Relaxed structures from a DFT study of Ti(CH3CH(CH2)CH3)Cl3 adsorbed on Al-terminated Al3Ti(110)

They can include metastable forms and reference structures, such as a clean host or a free molecule. Learned potentials proposed many of the starting structures, and made any amorphous part.

A slab (Al66C4Cl3H9Ti19), relaxed in rev-vdW-DF2 with the first 48 atoms held:
101
Lattice="10.842 0 0 -2.7105 12.9145 0 0 0 27.5" pbc="T T F"
Al 1.355 2.152 6
Al 4.066 2.152 6
Al 6.776 2.152 6
Al 9.487 2.152 6
Al -1.355 6.457 6
Al 1.355 6.457 6
Al 4.066 6.457 6
Al 6.776 6.457 6
Al -1.355 10.762 6
Al 1.355 10.762 6
Al 4.066 10.762 6
Al 6.776 10.762 6
Al 0 0 7.355
Ti 2.711 0 7.355
Al 5.421 0 7.355
Ti 8.132 0 7.355
Ti 0 4.305 7.355
Al 2.71 4.305 7.355
Ti 5.421 4.305 7.355
Al 8.132 4.305 7.355
Al 0 8.61 7.355
Ti 2.711 8.61 7.355
Al 5.421 8.61 7.355
Ti 8.131 8.61 7.355
Al 1.355 2.152 8.71
Al 4.066 2.152 8.71
Al 6.776 2.152 8.71
Al 9.487 2.152 8.71
Al -1.355 6.457 8.71
Al 1.355 6.457 8.71
Al 4.066 6.457 8.71
Al 6.776 6.457 8.71
Al -1.355 10.762 8.71
Al 1.355 10.762 8.71
Al 4.066 10.762 8.71
Al 6.776 10.762 8.71
Ti 0 0 10.066
Al 2.711 0 10.066
Ti 5.421 0 10.066
Al 8.132 0 10.066
Al 0 4.305 10.066
Ti 2.71 4.305 10.066
Al 5.421 4.305 10.066
Ti 8.132 4.305 10.066
Ti 0 8.61 10.066
Al 2.711 8.61 10.066
Ti 5.421 8.61 10.066
Al 8.131 8.61 10.066
Al 6.774 2.149 11.364
Al 1.362 2.158 11.389
Al 4.07 2.151 11.368
Al 9.487 2.159 11.438
Al 1.357 6.453 11.41
Al 4.069 6.46 11.376
Al 6.774 6.457 11.367
Al 9.482 6.451 11.395
Al -1.357 10.764 11.413
Al 1.352 10.755 11.411
Al 4.065 10.763 11.412
Al 6.776 10.769 11.409
Ti 2.716 0.015 12.775
Ti 8.126 0.026 12.785
Ti 0.006 4.306 12.838
Ti 5.422 4.304 12.762
Ti 2.715 8.588 12.784
Ti 8.126 8.593 12.779
Al 2.726 4.311 12.916
Al 8.124 4.302 12.905
Al 2.711 12.876 12.947
Al -0.007 0.047 13.014
Al 0 8.572 13.017
Al 5.419 8.646 12.951
Al 4.106 2.139 13.996
Al 6.748 2.143 13.981
Al 4.093 6.468 14.01
Al 6.738 6.472 13.996
Al 1.41 2.139 14.099
Al 9.441 6.454 14.112
Al -1.355 10.764 14.065
Al 1.35 10.757 14.07
Al 4.066 10.762 14.073
Al 6.781 10.768 14.063
Al 9.464 2.188 14.229
Al 1.387 6.45 14.154
Ti -0.043 4.213 15.577
H 8.316 0.582 16.18
H 10.8 0.185 16.256
C 9.215 2.55 16.332
Cl 1.652 2.697 16.393
H 8.271 3.122 16.36
Cl 9.106 5.776 16.367
Cl 1.491 5.97 16.433
C 8.936 1.136 16.914
H 9.864 3.042 17.104
C 10.194 0.309 17.168
H 7.209 12.219 17.526
H -0.009 0.779 17.932
H 7.158 1.798 18.006
C 8.105 1.269 18.195
H 7.865 0.277 18.609
H 8.66 1.833 18.963

A slab (Al66C4Cl3H9Ti19), relaxed in rev-vdW-DF2 with the first 48 atoms held:
101
Lattice="10.842 0 0 -2.7105 12.9145 0 0 0 27.5" pbc="T T F"
Al 1.355 2.152 6
Al 4.066 2.152 6
Al 6.776 2.152 6
Al 9.487 2.152 6
Al -1.355 6.457 6
Al 1.355 6.457 6
Al 4.066 6.457 6
Al 6.776 6.457 6
Al -1.355 10.762 6
Al 1.355 10.762 6
Al 4.066 10.762 6
Al 6.776 10.762 6
Al 0 0 7.355
Ti 2.711 0 7.355
Al 5.421 0 7.355
Ti 8.132 0 7.355
Ti 0 4.305 7.355
Al 2.71 4.305 7.355
Ti 5.421 4.305 7.355
Al 8.132 4.305 7.355
Al 0 8.61 7.355
Ti 2.711 8.61 7.355
Al 5.421 8.61 7.355
Ti 8.131 8.61 7.355
Al 1.355 2.152 8.71
Al 4.066 2.152 8.71
Al 6.776 2.152 8.71
Al 9.487 2.152 8.71
Al -1.355 6.457 8.71
Al 1.355 6.457 8.71
Al 4.066 6.457 8.71
Al 6.776 6.457 8.71
Al -1.355 10.762 8.71
Al 1.355 10.762 8.71
Al 4.066 10.762 8.71
Al 6.776 10.762 8.71
Ti 0 0 10.066
Al 2.711 0 10.066
Ti 5.421 0 10.066
Al 8.132 0 10.066
Al 0 4.305 10.066
Ti 2.71 4.305 10.066
Al 5.421 4.305 10.066
Ti 8.132 4.305 10.066
Ti 0 8.61 10.066
Al 2.711 8.61 10.066
Ti 5.421 8.61 10.066
Al 8.131 8.61 10.066
Al 6.776 2.146 11.409
Al 1.359 2.16 11.411
Al 4.068 2.151 11.413
Al 9.487 2.151 11.412
Al 1.354 6.461 11.411
Al 4.07 6.463 11.396
Al 6.779 6.458 11.367
Al 9.484 6.454 11.377
Al -1.359 10.763 11.368
Al 1.349 10.757 11.389
Al 4.065 10.755 11.438
Al 6.779 10.766 11.364
Ti -0.004 4.327 12.784
Ti 5.427 4.321 12.78
Ti 2.704 8.61 12.839
Ti 8.13 8.61 12.762
Ti -0.005 12.9 12.775
Ti 5.426 12.888 12.786
Al -0.001 0.039 12.947
Al -0.016 8.604 12.917
Al 5.429 8.612 12.904
Al 2.71 4.343 13.018
Al 8.133 4.269 12.951
Al 2.717 12.868 13.012
Al 6.815 6.443 13.997
Al 9.46 6.447 14.011
Al -1.396 10.776 13.996
Al 6.804 10.771 13.98
Al 6.771 2.146 14.063
Al 1.361 2.158 14.07
Al 4.065 2.151 14.065
Al 9.486 2.154 14.073
Al 4.112 6.461 14.114
Al 1.3 10.777 14.1
Al 1.323 6.466 14.156
Al 4.089 10.727 14.229
Ti 2.755 8.704 15.578
H 5.231 12.339 16.165
C 4.337 10.371 16.335
H 2.75 12.735 16.257
Cl 1.221 6.946 16.435
Cl 4.45 7.145 16.369
H 5.282 9.799 16.366
Cl 1.058 10.221 16.394
C 4.619 11.789 16.909
H 3.687 9.882 17.108
C 3.362 12.616 17.166
H 6.347 0.708 17.519
H 2.727 12.148 17.936
H 6.403 11.131 17.994
C 5.462 11.669 18.185
H 5.712 12.665 18.581
H 4.91 11.12 18.966

A slab (Al66C4Cl3H9Ti19), relaxed in rev-vdW-DF2 with the first 48 atoms held:
101
Lattice="10.842 0 0 -2.7105 12.9145 0 0 0 27.5" pbc="T T F"
Al 1.355 2.152 6
Al 4.066 2.152 6
Al 6.776 2.152 6
Al 9.487 2.152 6
Al -1.355 6.457 6
Al 1.355 6.457 6
Al 4.066 6.457 6
Al 6.776 6.457 6
Al -1.355 10.762 6
Al 1.355 10.762 6
Al 4.066 10.762 6
Al 6.776 10.762 6
Al 0 0 7.355
Ti 2.711 0 7.355
Al 5.421 0 7.355
Ti 8.132 0 7.355
Ti 0 4.305 7.355
Al 2.71 4.305 7.355
Ti 5.421 4.305 7.355
Al 8.132 4.305 7.355
Al 0 8.61 7.355
Ti 2.711 8.61 7.355
Al 5.421 8.61 7.355
Ti 8.131 8.61 7.355
Al 1.355 2.152 8.71
Al 4.066 2.152 8.71
Al 6.776 2.152 8.71
Al 9.487 2.152 8.71
Al -1.355 6.457 8.71
Al 1.355 6.457 8.71
Al 4.066 6.457 8.71
Al 6.776 6.457 8.71
Al -1.355 10.762 8.71
Al 1.355 10.762 8.71
Al 4.066 10.762 8.71
Al 6.776 10.762 8.71
Ti 0 0 10.066
Al 2.711 0 10.066
Ti 5.421 0 10.066
Al 8.132 0 10.066
Al 0 4.305 10.066
Ti 2.71 4.305 10.066
Al 5.421 4.305 10.066
Ti 8.132 4.305 10.066
Ti 0 8.61 10.066
Al 2.711 8.61 10.066
Ti 5.421 8.61 10.066
Al 8.131 8.61 10.066
Al 4.068 2.149 11.36
Al 1.355 2.158 11.443
Al 6.772 2.151 11.371
Al 9.48 2.158 11.389
Al 1.359 6.45 11.396
Al 4.067 6.457 11.368
Al 6.773 6.461 11.373
Al 9.484 6.453 11.406
Al -1.353 10.764 11.412
Al 1.354 10.756 11.406
Al 4.068 10.762 11.411
Al 6.781 10.772 11.412
Ti 2.716 0.019 12.782
Ti 8.127 0.021 12.776
Ti -0.005 4.302 12.841
Ti 5.42 4.306 12.762
Ti 2.716 8.586 12.78
Ti 8.127 8.594 12.779
Al 2.719 4.303 12.908
Al 8.117 4.309 12.919
Al 2.707 12.877 12.949
Al 0.011 0.049 13.025
Al -0.002 8.57 13.012
Al 5.423 8.645 12.951
Al 4.095 2.147 13.975
Al 6.736 2.14 13.999
Al 4.103 6.469 13.997
Al 6.748 6.471 14.007
Al 9.437 2.134 14.098
Al 1.397 6.454 14.112
Al 9.451 6.459 14.145
Al 1.353 10.745 14.057
Al -1.356 10.757 14.061
Al 4.067 10.762 14.072
Al 6.781 10.768 14.068
Al 1.392 2.2 14.259
Ti 0.018 4.231 15.573
H 3.047 0.2 16.041
C 1.535 2.537 16.388
Cl 9.211 2.648 16.394
Cl 1.729 5.776 16.362
Cl 9.316 5.952 16.428
H 2.583 2.88 16.477
H 0.597 0.563 16.557
C 2.681 0.365 17.065
C 1.37 1.154 17.086
H 1.006 3.26 17.065
H -0.161 12.292 17.534
H 3.462 0.907 17.624
C 0.907 1.329 18.539
H -0.055 1.857 18.599
H 0.79 0.35 19.03
H 1.654 1.905 19.109

A slab (Al66C4Cl3H9Ti19), relaxed in rev-vdW-DF2 with the first 48 atoms held:
101
Lattice="10.842 0 0 -2.7105 12.9145 0 0 0 27.5" pbc="T T F"
Al 1.355 2.152 6
Al 4.066 2.152 6
Al 6.776 2.152 6
Al 9.487 2.152 6
Al -1.355 6.457 6
Al 1.355 6.457 6
Al 4.066 6.457 6
Al 6.776 6.457 6
Al -1.355 10.762 6
Al 1.355 10.762 6
Al 4.066 10.762 6
Al 6.776 10.762 6
Al 0 0 7.355
Ti 2.711 0 7.355
Al 5.421 0 7.355
Ti 8.132 0 7.355
Ti 0 4.305 7.355
Al 2.71 4.305 7.355
Ti 5.421 4.305 7.355
Al 8.132 4.305 7.355
Al 0 8.61 7.355
Ti 2.711 8.61 7.355
Al 5.421 8.61 7.355
Ti 8.131 8.61 7.355
Al 1.355 2.152 8.71
Al 4.066 2.152 8.71
Al 6.776 2.152 8.71
Al 9.487 2.152 8.71
Al -1.355 6.457 8.71
Al 1.355 6.457 8.71
Al 4.066 6.457 8.71
Al 6.776 6.457 8.71
Al -1.355 10.762 8.71
Al 1.355 10.762 8.71
Al 4.066 10.762 8.71
Al 6.776 10.762 8.71
Ti 0 0 10.066
Al 2.711 0 10.066
Ti 5.421 0 10.066
Al 8.132 0 10.066
Al 0 4.305 10.066
Ti 2.71 4.305 10.066
Al 5.421 4.305 10.066
Ti 8.132 4.305 10.066
Ti 0 8.61 10.066
Al 2.711 8.61 10.066
Ti 5.421 8.61 10.066
Al 8.131 8.61 10.066
Al 1.353 2.149 11.358
Al 4.068 2.153 11.444
Al 6.783 2.158 11.385
Al 9.491 2.152 11.366
Al -1.352 6.461 11.377
Al 1.353 6.458 11.367
Al 4.061 6.45 11.395
Al 6.778 6.454 11.409
Al -1.356 10.762 11.408
Al 1.354 10.77 11.411
Al 4.063 10.765 11.413
Al 6.773 10.755 11.412
Ti 2.704 0.024 12.782
Ti 8.136 0.016 12.773
Ti -0.001 4.307 12.757
Ti 5.423 4.296 12.843
Ti 2.705 8.594 12.781
Ti 8.135 8.586 12.783
Al 2.702 4.299 12.918
Al 8.143 4.312 12.915
Al -0.001 8.642 12.95
Al 5.413 0.048 13.01
Al 5.42 8.571 13.02
Al 8.134 12.875 12.953
Al 9.529 2.139 13.992
Al 1.325 2.155 13.97
Al -1.329 6.467 14.011
Al 1.318 6.47 13.997
Al 6.83 2.137 14.092
Al 4.019 6.447 14.107
Al -1.358 10.752 14.065
Al 1.358 10.77 14.066
Al 4.066 10.764 14.067
Al 6.769 10.755 14.07
Al 6.805 6.454 14.151
Al 4.024 2.173 14.265
Ti 5.386 4.217 15.573
H 2.128 0.358 16.113
H 1.882 2.91 16.336
C 4.002 2.372 16.41
Cl 7.108 2.674 16.376
Cl 3.64 5.683 16.353
Cl 6.893 5.968 16.438
H 4.508 1.406 16.601
C 2.566 2.326 16.993
C 2.058 0.883 17.079
H 4.583 3.05 17.087
H 1.008 0.852 17.409
H 2.663 0.317 17.807
C 2.494 2.971 18.384
H 2.82 4.019 18.368
H 1.464 2.942 18.771
H 3.137 2.42 19.09

A slab (Al66C4Cl3H9Ti19), relaxed in rev-vdW-DF2 with the first 48 atoms held:
101
Lattice="10.842 0 0 -2.7105 12.9145 0 0 0 27.5" pbc="T T F"
Al 1.355 2.152 6
Al 4.066 2.152 6
Al 6.776 2.152 6
Al 9.487 2.152 6
Al -1.355 6.457 6
Al 1.355 6.457 6
Al 4.066 6.457 6
Al 6.776 6.457 6
Al -1.355 10.762 6
Al 1.355 10.762 6
Al 4.066 10.762 6
Al 6.776 10.762 6
Al 0 0 7.355
Ti 2.711 0 7.355
Al 5.421 0 7.355
Ti 8.132 0 7.355
Ti 0 4.305 7.355
Al 2.71 4.305 7.355
Ti 5.421 4.305 7.355
Al 8.132 4.305 7.355
Al 0 8.61 7.355
Ti 2.711 8.61 7.355
Al 5.421 8.61 7.355
Ti 8.131 8.61 7.355
Al 1.355 2.152 8.71
Al 4.066 2.152 8.71
Al 6.776 2.152 8.71
Al 9.487 2.152 8.71
Al -1.355 6.457 8.71
Al 1.355 6.457 8.71
Al 4.066 6.457 8.71
Al 6.776 6.457 8.71
Al -1.355 10.762 8.71
Al 1.355 10.762 8.71
Al 4.066 10.762 8.71
Al 6.776 10.762 8.71
Ti 0 0 10.066
Al 2.711 0 10.066
Ti 5.421 0 10.066
Al 8.132 0 10.066
Al 0 4.305 10.066
Ti 2.71 4.305 10.066
Al 5.421 4.305 10.066
Ti 8.132 4.305 10.066
Ti 0 8.61 10.066
Al 2.711 8.61 10.066
Ti 5.421 8.61 10.066
Al 8.131 8.61 10.066
Al 9.49 2.149 11.375
Al 1.354 2.153 11.369
Al 4.062 2.158 11.396
Al 6.778 2.156 11.41
Al -1.352 6.458 11.37
Al 1.352 6.461 11.362
Al 4.066 6.451 11.438
Al 6.783 6.451 11.389
Al -1.357 10.763 11.41
Al 1.357 10.768 11.413
Al 4.064 10.762 11.412
Al 6.772 10.753 11.411
Ti 2.705 0.024 12.782
Ti 8.135 0.015 12.781
Ti 0.001 4.305 12.762
Ti 5.427 4.304 12.838
Ti 2.705 8.59 12.783
Ti 8.136 8.588 12.777
Al 2.702 4.305 12.904
Al 8.146 4.301 12.917
Al 0.002 8.647 12.946
Al 5.421 0.037 13.017
Al 5.414 8.564 13.013
Al 8.128 12.879 12.951
Al 1.315 2.141 13.999
Al 9.512 2.14 14.009
Al -1.314 6.469 13.999
Al 1.328 6.468 13.979
Al 4.02 2.157 14.115
Al 6.83 6.471 14.101
Al -1.356 10.761 14.072
Al 1.36 10.766 14.07
Al 4.065 10.762 14.063
Al 6.771 10.757 14.065
Al 6.808 2.158 14.153
Al 4.042 6.422 14.226
Ti 5.376 4.398 15.576
H 2.897 8.033 16.175
H 5.381 8.431 16.236
C 3.796 6.068 16.333
Cl 6.907 2.635 16.432
Cl 3.678 2.843 16.368
H 2.848 5.5 16.364
Cl 7.072 5.909 16.395
C 3.52 7.486 16.911
H 4.443 5.574 17.104
C 4.779 8.316 17.151
H 4.505 9.324 17.499
H 5.422 7.855 17.917
H 1.752 6.825 18.02
C 2.695 7.364 18.198
H 2.449 8.36 18.598
H 3.258 6.817 18.972
